Relaxed structures: Pna21 MgSiN2(010) on Pca21 ZrO2(100)

1 cell of MgSiN2(010) on 1 of ZrO2(100), with [001] along [010]; the film is strained by +1.8% and −3.3% in the plane and +1.1% along its normal. The learned potential PET-MAD placed the film on the substrate, for up to three pairs of terminations. DFT then relaxed up to 6 Å on each side of the interface, with the rest of the substrate held and the rest of the film rigid, and the same atoms of each slab alone.

The interface (12 Mg, 24 N, 28 O, 12 Si and 14 Zr atoms), relaxed in r2SCAN+rVV10:
90
Lattice="5.0641 0 0 0 5.0854 0 0 0 50.4" pbc="T T F"
O 0.026 3.837 6.68
O 2.509 1.144 6.863
Zr 1.216 2.555 7.63
Zr 3.831 5.036 7.786
O 2.74 3.485 8.485
O 0.097 1.267 8.741
O 0.111 3.8 9.278
O 2.765 0.863 9.608
Zr 3.851 2.543 10.227
Zr 1.19 5.065 10.514
O 2.206 3.311 11.11
O 4.886 1.264 11.528
O 4.88 3.803 11.849
O 2.175 0.709 12.32
Zr 1.179 2.551 12.857
Zr 3.885 0.008 13.181
O 2.889 3.252 13.717
O 0.195 1.272 14.245
O 0.195 3.814 14.429
O 2.889 0.709 14.956
Zr 3.885 2.551 15.492
Zr 1.179 0.008 15.817
O 2.175 3.252 16.353
O 4.869 1.272 16.88
O 4.869 3.814 17.065
O 2.175 0.709 17.592
Zr 1.179 2.551 18.128
Zr 3.885 0.008 18.453
O 2.889 3.252 18.989
O 0.191 1.27 19.52
O 0.216 3.805 19.672
O 2.864 0.749 20.203
Zr 3.891 2.522 20.747
Zr 1.161 0.019 21.101
O 2.37 3.505 21.769
O 4.865 1.206 22.208
O 4.932 3.703 22.176
O 2.199 0.829 22.817
Zr 1.134 2.508 23.456
Zr 3.665 4.715 23.494
O 3.059 2.946 24.15
O 0.544 4.408 24.427
N 0.644 1.827 25.395
Si 1.14 0.224 25.689
Mg 3.671 2.052 25.712
N 2.902 0.133 25.765
N 0.36 4.7 27.101
Mg 1.096 2.788 27.217
Si 3.676 4.611 27.235
N 3.191 2.962 27.466
N 3.195 0.412 28.659
Mg 1.093 0.272 28.906
Si 3.666 2.071 28.887
N 0.339 2.184 29.079
N 2.87 2.655 30.314
Si 1.13 2.779 30.508
Mg 3.618 4.572 30.498
N 0.666 4.441 30.713
N 0.666 1.9 31.942
Si 1.132 0.24 32.143
Mg 3.615 2.027 32.151
N 2.871 0.113 32.34
N 0.339 4.738 33.573
Mg 1.086 2.824 33.761
Si 3.664 4.609 33.769
N 3.198 2.95 33.97
N 3.198 0.406 35.2
Mg 1.086 0.28 35.409
Si 3.664 2.066 35.401
N 0.34 2.195 35.596
N 2.872 2.655 36.83
Si 1.134 2.783 37.026
Mg 3.617 4.569 37.019
N 0.666 4.441 37.228
N 0.666 1.9 38.457
Si 1.132 0.24 38.659
Mg 3.615 2.027 38.666
N 2.868 0.112 38.86
N 0.338 4.746 40.092
Mg 1.082 2.834 40.239
Si 3.665 4.608 40.288
N 3.197 2.941 40.471
N 3.204 0.392 41.728
Si 3.638 2.053 41.907
Mg 1.098 0.327 41.964
N 0.313 2.174 42.085
Si 1.206 3.038 43.238
N 2.839 2.672 43.305
Mg 3.683 4.536 43.568
N 0.64 4.481 43.746

The strained slab of Pna21 MgSiN2(010) alone (12 Mg, 24 N and 12 Si atoms), relaxed in r2SCAN+rVV10:
48
Lattice="5.0641 0 0 0 5.0854 0 0 0 32" pbc="T T F"
N 0.634 1.937 6.83
Mg 3.675 1.995 7.003
N 2.837 0.131 7.273
Si 1.203 0.492 7.336
N 0.309 4.711 8.49
Mg 1.091 2.864 8.611
Si 3.633 4.593 8.669
N 3.195 2.929 8.85
N 3.194 0.39 10.111
Mg 1.077 0.285 10.336
Si 3.66 2.059 10.29
N 0.335 2.195 10.486
N 2.864 2.65 11.722
Si 1.126 2.777 11.919
Mg 3.614 4.559 11.925
N 0.661 4.439 12.128
N 0.661 1.898 13.357
Si 1.127 0.238 13.559
Mg 3.61 2.024 13.566
N 2.865 0.11 13.756
N 0.333 4.735 14.989
Mg 1.08 2.821 15.177
Si 3.658 4.607 15.185
N 3.192 2.948 15.386
N 3.192 0.404 16.616
Mg 1.08 0.278 16.825
Si 3.659 2.063 16.816
N 0.334 2.193 17.011
N 2.867 2.653 18.245
Si 1.128 2.78 18.442
Mg 3.611 4.567 18.434
N 0.661 4.439 18.644
N 0.661 1.898 19.873
Si 1.127 0.238 20.074
Mg 3.61 2.024 20.082
N 2.863 0.11 20.276
N 0.332 4.744 21.508
Mg 1.076 2.832 21.654
Si 3.66 4.606 21.704
N 3.192 2.939 21.887
N 3.198 0.39 23.143
Si 3.632 2.051 23.323
Mg 1.092 0.325 23.38
N 0.308 2.172 23.5
N 2.833 2.67 24.72
Si 1.2 3.036 24.653
Mg 3.677 4.534 24.984
N 0.635 4.479 25.161

The interface (12 Mg, 24 N, 28 O, 12 Si and 14 Zr atoms), relaxed in r2SCAN+rVV10:
90
Lattice="5.0641 0 0 0 5.0854 0 0 0 50.4" pbc="T T F"
O 0.026 3.837 6.654
O 2.509 1.144 6.837
Zr 1.216 2.555 7.604
Zr 3.831 5.036 7.76
O 2.74 3.485 8.459
O 0.097 1.267 8.715
O 0.111 3.8 9.252
O 2.765 0.863 9.582
Zr 3.851 2.543 10.201
Zr 1.19 5.065 10.488
O 2.206 3.311 11.084
O 4.886 1.264 11.502
O 4.88 3.803 11.823
O 2.175 0.709 12.294
Zr 1.179 2.551 12.831
Zr 3.885 0.008 13.155
O 2.889 3.252 13.691
O 0.195 1.272 14.218
O 0.195 3.814 14.403
O 2.889 0.709 14.93
Zr 3.885 2.551 15.466
Zr 1.179 0.008 15.791
O 2.175 3.252 16.327
O 4.869 1.272 16.854
O 4.869 3.814 17.039
O 2.175 0.709 17.566
Zr 1.179 2.551 18.102
Zr 3.885 0.008 18.427
O 2.889 3.252 18.963
O 0.193 1.263 19.454
O 0.193 3.808 19.711
O 2.878 0.734 20.194
Zr 3.873 2.546 20.747
Zr 1.203 5.08 21.064
O 2.258 3.326 21.693
O 4.905 1.274 22.037
O 4.928 3.801 22.386
O 2.228 0.755 22.834
Zr 1.116 2.482 23.485
Zr 3.858 5.051 23.603
O 3.009 3.01 24.289
O 0.256 0.941 24.461
N 0.363 3.307 25.418
Si 3.75 3.31 25.763
Mg 1.175 5.08 25.809
N 3.206 4.961 25.898
N 3.212 2.41 27.113
Si 3.699 0.758 27.317
Mg 1.096 2.574 27.266
N 0.359 0.672 27.557
N 2.897 0.169 28.744
Mg 3.64 3.34 28.945
Si 1.158 0.051 28.96
N 0.696 3.466 29.136
N 0.699 0.925 30.392
Mg 3.646 0.802 30.587
Si 1.158 2.591 30.579
N 2.898 2.719 30.777
N 0.366 3.179 32.01
Mg 1.114 0.007 32.198
Si 3.691 3.308 32.206
N 3.225 4.966 32.407
N 3.225 2.425 33.637
Si 3.692 0.766 33.837
Mg 1.114 2.551 33.846
N 0.367 0.636 34.032
N 2.9 0.176 35.266
Si 1.161 0.049 35.463
Mg 3.644 3.348 35.456
N 0.694 3.475 35.665
N 0.694 0.931 36.894
Mg 3.643 0.805 37.103
Si 1.16 2.591 37.095
N 2.898 2.719 37.293
N 0.366 3.179 38.526
Mg 1.114 0.007 38.714
Si 3.691 3.308 38.722
N 3.229 4.97 38.922
N 3.234 2.43 40.157
Mg 1.117 2.545 40.33
Si 3.692 0.765 40.356
N 0.369 0.625 40.541
N 2.901 0.169 41.786
Si 1.165 0.047 41.982
Mg 3.683 3.358 41.999
N 0.681 3.477 42.167
Si 1.394 2.441 43.313
N 0.653 0.932 43.383
Mg 3.69 0.843 43.643
N 2.935 2.708 43.783

The strained slab of Pna21 MgSiN2(010) alone (12 Mg, 24 N and 12 Si atoms), relaxed in r2SCAN+rVV10:
48
Lattice="5.0641 0 0 0 5.0854 0 0 0 32" pbc="T T F"
N 0.4 3.208 6.846
Mg 1.155 5.074 6.996
Si 3.925 3.473 7.325
N 3.183 4.982 7.259
N 3.213 2.438 8.478
Mg 1.146 2.554 8.631
Si 3.695 0.778 8.662
N 0.367 0.653 8.857
N 2.902 0.199 10.105
Si 1.16 0.06 10.287
Mg 3.647 3.366 10.319
N 0.701 3.477 10.486
N 0.691 0.936 11.726
Mg 3.645 0.82 11.939
Si 1.155 2.601 11.925
N 2.894 2.73 12.127
N 0.362 3.19 13.36
Mg 1.109 0.018 13.548
Si 3.687 3.319 13.555
N 3.221 4.978 13.757
N 3.221 2.436 14.986
Si 3.688 0.777 15.187
Mg 1.109 2.562 15.195
N 0.363 0.647 15.382
N 2.896 0.187 16.616
Si 1.157 0.06 16.812
Mg 3.64 3.359 16.805
N 0.69 3.486 17.014
N 0.69 0.942 18.243
Si 1.156 2.602 18.445
Mg 3.639 0.816 18.452
N 2.894 2.73 18.642
N 0.362 3.19 19.875
Mg 1.109 0.018 20.063
Si 3.687 3.319 20.071
N 3.224 4.981 20.272
N 3.23 2.441 21.506
Si 3.688 0.776 21.705
Mg 1.113 2.557 21.679
N 0.365 0.636 21.89
N 2.896 0.18 23.136
Si 1.16 0.058 23.331
Mg 3.679 3.369 23.349
N 0.677 3.488 23.516
N 0.649 0.943 24.732
Si 1.39 2.452 24.662
Mg 3.685 0.854 24.992
N 2.93 2.719 25.132
